Relaxed structures from a DFT study of interstitial Ru in GaN (P63mc)

They can include metastable forms and reference structures, such as a clean host or a free molecule. Learned potentials proposed many of the starting structures, and made any amorphous part.

A periodic cell (Ga78N78Ru), relaxed in HSE06:
157
Lattice="11.1438 -2.7574 5.1846 -1.592 -8.2721 10.3692 6.3679 -5.5148 -10.3692" pbc="T T T"
N 7.76 -6.485 -8.338
Ga 6.241 -7.402 -7.722
N 6.32 -7.37 -5.779
N 12.757 -7.356 -5.807
N 4.768 -4.594 -5.817
N 9.497 -7.375 -5.741
Ga 6.357 -9.203 -5.165
Ga 4.756 -6.424 -5.158
Ga 7.917 -6.444 -5.159
Ga 11.135 -6.442 -5.219
N 6.358 -9.191 -3.216
N 9.547 -9.203 -3.22
N 12.724 -9.172 -3.235
N 15.849 -9.195 -3.23
N 4.765 -6.421 -3.209
N 7.94 -6.436 -3.209
N 11.138 -6.437 -3.241
N 3.18 -3.655 -3.214
N 6.361 -3.687 -3.244
Ga 4.78 -10.123 -2.58
Ga 7.953 -10.104 -2.603
Ga 11.151 -10.098 -2.597
Ga 14.284 -10.113 -2.586
Ga 6.353 -7.352 -2.58
Ga 9.549 -7.352 -2.607
Ga 15.903 -7.361 -2.588
Ga 12.733 -7.338 -2.6
Ga 4.763 -4.581 -2.579
Ga 7.952 -4.6 -2.589
N 7.962 -10.067 -0.65
N 6.416 -12.937 -0.606
N 4.786 -10.135 -0.628
N 14.325 -10.102 -0.63
N 11.199 -10.008 -0.645
N 3.187 -7.36 -0.628
N 6.358 -7.351 -0.628
N 9.55 -7.334 -0.65
N 12.755 -7.312 -0.642
N 4.766 -4.577 -0.628
N 7.946 -4.585 -0.641
N 11.14 -4.594 -0.642
N 3.032 -1.885 -0.605
Ga 8.09 -11.889 -0.097
Ga 4.806 -11.974 0.017
Ga 14.359 -11.937 0.006
Ga 11.257 -11.824 -0.017
Ga 3.194 -9.202 0.004
Ga 6.364 -9.191 0.001
Ga 9.571 -9.163 -0.014
Ga 12.769 -9.132 0.011
Ga 4.772 -6.423 0.002
Ga 7.956 -6.426 -0.014
Ga 11.145 -6.431 -0.012
Ga 14.335 -6.409 0.015
Ga 3.16 -3.671 0.026
Ga 6.356 -3.652 -0.011
Ga 9.546 -3.678 -0.013
Ga 1.332 -1.058 -0.016
N 11.179 -11.932 1.94
N 9.554 -9.21 1.941
N 11.136 -6.454 1.942
N 7.963 -6.44 1.936
N 6.361 -3.676 1.931
N 9.53 -3.677 1.938
N 4.763 -11.951 1.965
N 7.986 -12.015 1.968
N 14.343 -11.948 1.961
N 3.19 -9.193 1.957
N 6.379 -9.22 1.95
N 12.748 -9.176 1.964
N 1.584 -6.451 1.958
N 4.778 -6.437 1.954
N 3.149 -3.711 1.972
N 9.517 -14.737 2.297
Ga 6.322 -12.897 2.617
Ga 12.754 -12.869 2.594
Ga 4.776 -10.116 2.593
Ga 7.974 -10.148 2.578
Ga 11.159 -10.099 2.595
Ga 14.328 -10.109 2.605
Ga 3.185 -7.355 2.587
Ga 6.378 -7.367 2.561
Ga 9.542 -7.37 2.581
Ga 12.735 -7.342 2.608
Ga 1.561 -4.615 2.593
Ga 4.766 -4.586 2.574
Ga 7.94 -4.602 2.575
Ga 11.104 -4.617 2.554
Ga 6.366 -1.85 2.597
Ga 9.636 -12.86 2.678
Ga 3.088 -1.915 2.695
N 12.745 -12.868 4.548
N 7.957 -10.135 4.528
N 11.147 -10.12 4.547
N 6.38 -7.365 4.502
N 9.522 -7.393 4.532
N 3.19 -7.346 4.546
N 10.971 -4.678 4.502
N 1.574 -4.596 4.544
N 4.76 -4.571 4.518
N 7.905 -4.611 4.528
N 14.34 -15.636 4.555
N 6.362 -12.881 4.564
N 9.567 -12.84 4.617
N 1.599 -10.096 4.556
N 4.775 -10.112 4.551
N 12.713 -7.372 4.559
Ga 6.382 -9.191 5.148
Ga 4.811 -6.412 5.106
Ga 12.743 -14.705 5.192
Ga 4.771 -11.958 5.176
Ga 7.953 -11.958 5.197
Ga 11.162 -11.947 5.215
Ga 3.185 -9.187 5.184
Ga 9.543 -9.22 5.175
Ga 12.733 -9.203 5.189
Ga 11.098 -6.495 5.189
Ga 1.576 -6.432 5.151
Ga 7.951 -6.444 5.171
Ga 3.166 -3.698 5.203
Ga 6.343 -3.67 5.185
Ga 9.46 -3.685 5.191
N 4.858 -6.383 7.028
N 12.738 -14.695 7.143
N 7.949 -11.953 7.149
N 6.398 -9.179 7.098
N 9.55 -9.211 7.128
N 11.107 -6.464 7.141
N 1.561 -6.419 7.095
N 7.967 -6.433 7.127
N 11.151 -11.956 7.159
N 3.191 -9.169 7.163
Ga 3.234 -7.246 7.579
Ga 4.826 -10.12 7.684
Ga 6.379 -7.345 7.749
Ga 9.548 -12.877 7.768
Ga 12.744 -12.866 7.787
Ga 1.574 -10.094 7.826
Ga 7.967 -10.118 7.771
Ga 11.138 -10.123 7.777
Ga 0.014 -7.379 7.789
Ga 9.531 -7.382 7.78
N 3.392 -7.005 9.433
N 4.914 -10.107 9.636
N 8.001 -10.114 9.723
N 11.144 -10.122 9.724
N 9.558 -7.369 9.736
N 6.415 -7.337 9.714
Ga 3.563 -8.877 9.98
Ga 11.139 -11.954 10.37
Ga 6.458 -9.171 10.37
Ga 9.576 -9.201 10.384
Ru 1.775 -8.571 11.227
N 11.123 -11.963 12.325
N 6.378 -9.191 12.317
N 9.563 -9.206 12.343
Ga 7.963 -10.12 12.97
